Relaxed crystal structures

NaCO2 (P21/c), relaxed in PBE:
{"group": "P2_1/c", "cell": {"a": 3.561, "b": 5.291, "c": 10.61, "beta": 93.98}, "sites": [["Na", "4e", 0.2044, 0.0571, 0.144], ["C", "4e", 0.3861, 0.0442, 0.4369], ["O", "4e", 0.2696, 0.2301, 0.933], ["O", "4e", 0.3374, 0.6167, 0.8491]]}

Na2CO3 (P63/mcm), relaxed in PBE:
{"group": "P6_3/mcm", "cell": {"a": 5.071, "c": 6.106}, "sites": [["Na", "4d", "1/3", "2/3", 0], ["C", "2a", 0, 0, 0.25], ["O", "6g", 0.2568, 0, 0.25]]}

Na4BCO3 (P-31m), relaxed in PBE:
{"group": "P-31m", "cell": {"a": 5.443, "c": 10.504}, "sites": [["Na", "2c", "1/3", "2/3", 0], ["Na", "6k", 0.6216, 0, 0.274], ["B", "2e", 0, 0, 0.1418], ["O", "6k", 0.259, 0, 0.1488], ["C", "2e", 0, 0, 0.4398]]}

NaC (I41/acd), relaxed in PBE:
{"group": "I4_1/acd", "origin": 2, "cell": {"a": 6.779, "c": 12.627}, "sites": [["Na", "16e", 0.1883, 0, 0.25], ["C", "16f", 0.0658, 0.3158, 0.125]]}

Na2CO3 (Pmmn), relaxed in PBE:
{"group": "Pmmn", "origin": 2, "cell": {"a": 3.641, "b": 5.155, "c": 8.318}, "sites": [["Na", "2a", 0.25, 0.25, 0.0821], ["Na", "2b", 0.25, 0.75, 0.5843], ["C", "2a", 0.25, 0.25, 0.7433], ["O", "2a", 0.25, 0.25, 0.5868], ["O", "4e", 0.25, 0.0316, 0.821]]}

Na6O(CO3)2 (P-3), relaxed in PBE:
{"group": "P-3", "cell": {"a": 7.494, "c": 4.202}, "sites": [["O", "1a", 0, 0, 0], ["Na", "6g", 0.2684, 0.3065, 0.7701], ["C", "2d", "1/3", "2/3", 0.2706], ["O", "6g", 0.3207, 0.4871, 0.2697]]}

Na4CO4 (I-42m), relaxed in PBE:
{"group": "I-42m", "cell": {"a": 7.44, "c": 4.834}, "sites": [["Na", "8i", 0.1738, 0.1738, 0.3512], ["C", "2a", 0, 0, 0], ["O", "8i", 0.1116, 0.1116, 0.8311]]}
